Relaxed structures: Immm Sr2PdO3(001) on I-42d CuGaSe2(110)

6 cells of Sr2PdO3(001) on 2 of CuGaSe2(110), with [010] along [1-10]; the film is strained by +4.6% and −0.9% in the plane and −0.6% along its normal. The learned potential PET-MAD placed the film on the substrate, for up to three pairs of terminations. DFT then relaxed up to 6 Å on each side of the interface, with the rest of the substrate held and the rest of the film rigid, and the same atoms of each slab alone.

The interface (24 Cu, 24 Ga, 72 O, 24 Pd, 48 Se and 48 Sr atoms), relaxed in r2SCAN+rVV10:
240
Lattice="4.6083 6.4309 0 -8.9742 6.4309 0 0 0 61.44" pbc="T T F"
Se -3.401 2.473 6.716
Se -5.584 8.904 6.716
Se -7.938 5.701 7.058
Se -1.146 5.7 7.058
Ga -5.898 6.819 7.637
Ga 0.893 6.819 7.637
Cu -1.494 3.41 7.662
Cu -3.676 9.841 7.662
Cu -6.474 9.459 8.858
Cu 0.317 9.459 8.858
Se 0.098 2.423 9.071
Se -4.485 5.522 9.066
Se 2.306 5.522 9.066
Ga -2.25 6.434 9.056
Ga 4.541 6.435 9.056
Se -2.085 8.853 9.071
Ga -1.067 3.226 11.026
Se -7.863 5.647 11.046
Se -1.071 5.647 11.046
Cu -5.586 6.423 11.011
Cu 1.205 6.423 11.011
Se -5.537 8.832 11.002
Se 1.254 8.832 11.002
Ga -3.25 9.657 11.026
Cu 0 0 13.005
Se 0.021 2.399 13.02
Ga -4.487 3.215 13.005
Ga 2.304 3.215 13.005
Se -4.448 5.639 12.99
Se 2.343 5.639 12.99
Cu -2.183 6.431 13.005
Se -2.161 8.83 13.02
Se -3.356 2.424 14.998
Cu -1.091 3.215 14.983
Se -1.07 5.615 14.967
Ga -5.579 6.431 14.983
Ga 1.213 6.431 14.983
Se -5.539 8.855 14.998
Cu -3.274 9.646 14.983
Se -3.253 12.045 14.967
Se 0.039 2.424 16.945
Se -2.144 8.855 16.945
Ga 0 0 16.961
Cu -4.487 3.215 16.961
Cu 2.304 3.215 16.961
Se -4.466 5.615 16.976
Se 2.326 5.615 16.976
Ga -2.183 6.431 16.961
Ga -1.091 3.215 18.939
Cu -5.579 6.431 18.939
Cu 1.213 6.431 18.939
Se -5.557 8.83 18.923
Se 1.234 8.83 18.923
Ga -3.274 9.646 18.939
Se -7.843 5.639 18.954
Se -1.052 5.639 18.954
Cu 0 0 20.916
Se 0.021 2.399 20.932
Ga -4.487 3.215 20.916
Ga 2.304 3.215 20.916
Se -4.448 5.639 20.901
Se 2.343 5.639 20.901
Cu -2.183 6.431 20.916
Se -2.161 8.83 20.932
Se -3.356 2.424 22.91
Cu -1.091 3.215 22.894
Se -1.07 5.615 22.879
Ga -5.579 6.431 22.894
Ga 1.213 6.431 22.894
Se -5.539 8.855 22.91
Cu -3.274 9.646 22.894
Se -3.253 12.045 22.879
Se -4.414 5.568 24.84
Ga 4.593 6.439 24.839
Se -2.111 8.859 24.83
Se 0.002 2.427 24.859
Cu 2.268 3.222 24.869
Se 2.314 5.626 24.893
Ga -2.153 6.439 24.882
Cu 0.176 9.583 24.988
Ga -1.25 3.181 26.813
Se -7.784 5.655 26.785
Cu -5.507 6.376 26.763
Se -5.509 8.788 26.764
Ga -3.228 9.669 26.818
Se -1.001 5.605 26.859
Cu 1.284 6.454 26.907
Se 1.122 8.846 27.091
Ga 2.038 3.588 28.192
Cu 4.292 6.647 28.247
Cu -2.544 6.468 28.389
Se 0.012 2.48 28.808
Se -4.667 5.712 28.849
Se -2.208 8.778 28.778
Se 2.3 5.749 28.971
Ga -4.62 3.381 29.269
O 0.383 9.435 31.027
Sr -1.535 3.565 31.616
O -2.027 6.322 31.605
Sr 0.484 6.819 31.608
O -1.354 0.994 31.655
O 0.915 4.176 31.659
Sr -7.631 7.824 31.737
O -5.115 8.472 31.672
O -2.773 11.683 31.678
Sr 3.444 4.832 31.779
Sr -4.585 5.877 31.812
Sr -2.688 9.114 31.766
O -2.929 4.502 33.457
O -1.205 8.161 33.506
O 0.064 2.37 33.642
O 1.774 6.011 33.557
Pd -2.035 6.319 33.622
Pd 0.259 9.523 33.583
O -4.206 10.279 33.637
Pd 0.908 4.193 33.663
O -5.987 6.693 33.68
Pd 3.202 7.431 33.659
Pd -5.106 8.491 33.69
Pd -2.772 11.682 33.684
Sr -1.623 3.603 35.49
Sr -4.648 5.772 35.533
Sr 0.507 6.886 35.509
Sr -7.638 7.868 35.535
Sr -2.524 9.061 35.507
Sr -5.501 11.23 35.537
O 0.23 9.557 35.583
O 0.908 4.221 35.731
O -2.078 6.327 35.695
O 3.179 7.415 35.729
O -5.063 8.474 35.741
O -2.76 11.671 35.745
O -1.735 3.654 37.955
O -4.726 5.797 37.955
O 0.569 6.869 37.955
O -7.718 7.941 37.955
O -2.422 9.012 37.955
O -5.414 11.156 37.955
Sr 0.912 4.19 38.141
Sr -2.079 6.334 38.141
Sr 3.217 7.406 38.141
Sr -5.07 8.478 38.141
Sr 0.225 9.549 38.141
Sr -2.766 11.693 38.141
Pd -1.738 3.655 40.004
O -0.584 5.261 40.001
Pd -4.729 5.798 40.004
Pd 0.566 6.87 40.004
O -3.575 7.404 40.001
Pd -7.721 7.942 40.004
O 1.72 8.476 40.001
Pd -2.425 9.014 40.004
O -6.567 9.548 40.001
O -1.271 10.62 40.001
Pd -5.417 11.157 40.004
O -4.263 12.763 40.001
Sr 0.911 4.19 41.865
Sr -2.08 6.334 41.865
Sr 3.215 7.406 41.865
Sr -5.072 8.477 41.865
Sr 0.224 9.549 41.865
Sr -2.767 11.693 41.865
O -1.736 3.654 42.051
O -4.727 5.798 42.051
O 0.568 6.87 42.051
O -7.719 7.941 42.051
O -2.423 9.013 42.051
O -5.415 11.157 42.051
O 0.913 4.189 44.307
O -2.079 6.333 44.307
O 3.217 7.405 44.307
O -5.07 8.477 44.307
O 0.225 9.548 44.307
O -2.766 11.692 44.307
Sr -1.735 3.655 44.493
Sr -4.727 5.798 44.493
Sr 0.569 6.87 44.493
Sr -7.718 7.942 44.493
Sr -2.423 9.014 44.493
Sr -5.414 11.157 44.493
O -0.24 2.581 46.353
Pd 0.91 4.191 46.356
O -3.232 4.725 46.353
O 2.064 5.797 46.353
Pd -2.082 6.334 46.356
O -6.223 6.868 46.353
Pd 3.214 7.406 46.356
O -0.928 7.94 46.353
Pd -5.073 8.478 46.356
Pd 0.222 9.55 46.356
O -3.919 10.084 46.353
Pd -2.769 11.693 46.356
Sr -1.737 3.654 48.217
Sr -4.728 5.798 48.217
Sr 0.568 6.87 48.217
Sr -7.719 7.942 48.217
Sr -2.424 9.013 48.217
Sr -5.415 11.157 48.217
O 0.912 4.19 48.403
O -2.079 6.334 48.403
O 3.216 7.405 48.403
O -5.071 8.477 48.403
O 0.225 9.549 48.403
O -2.767 11.693 48.403
O -1.734 3.651 50.645
O -4.726 5.795 50.645
O 0.57 6.867 50.645
O -7.717 7.939 50.645
O -2.421 9.01 50.645
O -5.413 11.154 50.645
Sr 0.91 4.192 50.844
Sr -2.082 6.336 50.844
Sr 3.214 7.408 50.844
Sr -5.073 8.479 50.844
Sr 0.223 9.551 50.844
Sr -2.769 11.695 50.844
Pd -1.735 3.653 52.692
Pd -4.727 5.796 52.692
Pd 0.569 6.868 52.692
Pd -7.718 7.94 52.692
Pd -2.423 9.012 52.692
Pd -5.414 11.155 52.692
O -0.592 5.268 52.774
O -3.583 7.412 52.774
O 1.712 8.483 52.774
O -6.575 9.555 52.774
O -1.279 10.627 52.774
O -4.27 12.771 52.774
Sr 0.907 4.192 54.563
Sr -2.084 6.336 54.563
Sr 3.211 7.408 54.563
Sr -5.076 8.48 54.563
Sr 0.22 9.551 54.563
Sr -2.771 11.695 54.563
O -1.735 3.655 54.728
O -4.727 5.799 54.728
O 0.569 6.87 54.728
O -7.718 7.942 54.728
O -2.423 9.014 54.728
O -5.414 11.158 54.728

The strained slab of Immm Sr2PdO3(001) alone (72 O, 24 Pd and 48 Sr atoms), relaxed in r2SCAN+rVV10:
144
Lattice="4.6083 6.4309 0 -8.9742 6.4309 0 0 0 38.4" pbc="T T F"
O 0.902 4.191 7.634
O -2.089 6.333 7.635
O 3.216 7.412 7.634
O -5.081 8.474 7.634
O 0.223 9.556 7.634
O -2.765 11.701 7.634
Sr -1.624 3.571 7.804
Sr 3.42 4.824 7.8
Sr -4.617 5.715 7.805
Sr 0.429 6.965 7.801
Sr -7.607 7.858 7.803
Sr -2.562 9.11 7.801
O 0.054 2.372 9.639
O -2.938 4.515 9.64
O 1.758 6.017 9.619
O -5.929 6.658 9.644
O -1.234 8.159 9.62
O -4.224 10.303 9.615
Pd 0.905 4.194 9.675
Pd -2.086 6.337 9.675
Pd 3.21 7.409 9.675
Pd -5.078 8.481 9.675
Pd 0.218 9.552 9.675
Pd -2.773 11.696 9.675
Sr -1.65 3.593 11.566
Sr -4.641 5.735 11.566
Sr 0.48 6.932 11.564
Sr -7.633 7.88 11.565
Sr -2.511 9.076 11.565
Sr -5.501 11.219 11.564
O 0.909 4.196 11.737
O -2.082 6.34 11.737
O 3.207 7.406 11.737
O -5.073 8.486 11.737
O 0.216 9.549 11.738
O -2.778 11.691 11.737
O -1.739 3.655 13.991
O -4.73 5.799 13.991
O 0.565 6.871 13.991
O -7.721 7.942 13.991
O -2.426 9.014 13.991
O -5.417 11.158 13.991
Sr 0.909 4.192 14.177
Sr -2.083 6.336 14.177
Sr 3.213 7.408 14.177
Sr -5.074 8.479 14.177
Sr 0.222 9.551 14.177
Sr -2.77 11.695 14.177
Pd -1.742 3.656 16.04
O -0.588 5.263 16.037
Pd -4.733 5.8 16.04
Pd 0.563 6.872 16.04
O -3.579 7.406 16.037
Pd -7.724 7.944 16.04
O 1.716 8.478 16.037
Pd -2.429 9.015 16.04
O -6.57 9.55 16.037
O -1.275 10.621 16.037
Pd -5.42 11.159 16.04
O -4.266 12.765 16.037
Sr 0.908 4.192 17.901
Sr -2.084 6.336 17.901
Sr 3.212 7.407 17.901
Sr -5.075 8.479 17.901
Sr 0.22 9.551 17.901
Sr -2.771 11.695 17.901
O -1.739 3.656 18.087
O -4.731 5.8 18.087
O 0.565 6.871 18.087
O -7.722 7.943 18.087
O -2.427 9.015 18.087
O -5.418 11.159 18.087
O 0.909 4.191 20.343
O -2.082 6.335 20.343
O 3.213 7.407 20.343
O -5.074 8.478 20.343
O 0.222 9.55 20.343
O -2.77 11.694 20.343
Sr -1.739 3.656 20.529
Sr -4.73 5.8 20.529
Sr 0.565 6.872 20.529
Sr -7.722 7.944 20.529
Sr -2.426 9.015 20.529
Sr -5.418 11.159 20.529
O -0.244 2.583 22.389
Pd 0.906 4.192 22.392
O -3.235 4.727 22.389
O 2.06 5.798 22.389
Pd -2.085 6.336 22.392
O -6.227 6.87 22.389
Pd 3.21 7.408 22.392
O -0.931 7.942 22.389
Pd -5.077 8.48 22.392
Pd 0.219 9.551 22.392
O -3.923 10.086 22.389
Pd -2.772 11.695 22.392
Sr -1.74 3.656 24.253
Sr -4.731 5.8 24.253
Sr 0.564 6.872 24.253
Sr -7.723 7.943 24.253
Sr -2.427 9.015 24.253
Sr -5.419 11.159 24.253
O 0.908 4.192 24.439
O -2.083 6.335 24.439
O 3.212 7.407 24.439
O -5.074 8.479 24.439
O 0.221 9.551 24.439
O -2.77 11.694 24.439
O -1.738 3.653 26.681
O -4.729 5.797 26.681
O 0.566 6.869 26.681
O -7.721 7.94 26.681
O -2.425 9.012 26.681
O -5.416 11.156 26.681
Sr 0.906 4.194 26.88
Sr -2.085 6.338 26.88
Sr 3.21 7.41 26.88
Sr -5.077 8.481 26.88
Sr 0.219 9.553 26.88
Sr -2.772 11.697 26.88
Pd -1.739 3.655 28.728
Pd -4.731 5.798 28.728
Pd 0.565 6.87 28.728
Pd -7.722 7.942 28.728
Pd -2.426 9.014 28.728
Pd -5.418 11.157 28.728
O -0.595 5.27 28.81
O -3.587 7.413 28.81
O 1.709 8.485 28.81
O -6.578 9.557 28.81
O -1.283 10.629 28.81
O -4.274 12.773 28.81
Sr 0.904 4.194 30.6
Sr -2.088 6.338 30.6
Sr 3.208 7.41 30.6
Sr -5.079 8.481 30.6
Sr 0.216 9.553 30.6
Sr -2.775 11.697 30.6
O -1.739 3.657 30.764
O -4.73 5.8 30.764
O 0.565 6.872 30.764
O -7.722 7.944 30.764
O -2.426 9.016 30.764
O -5.418 11.159 30.764
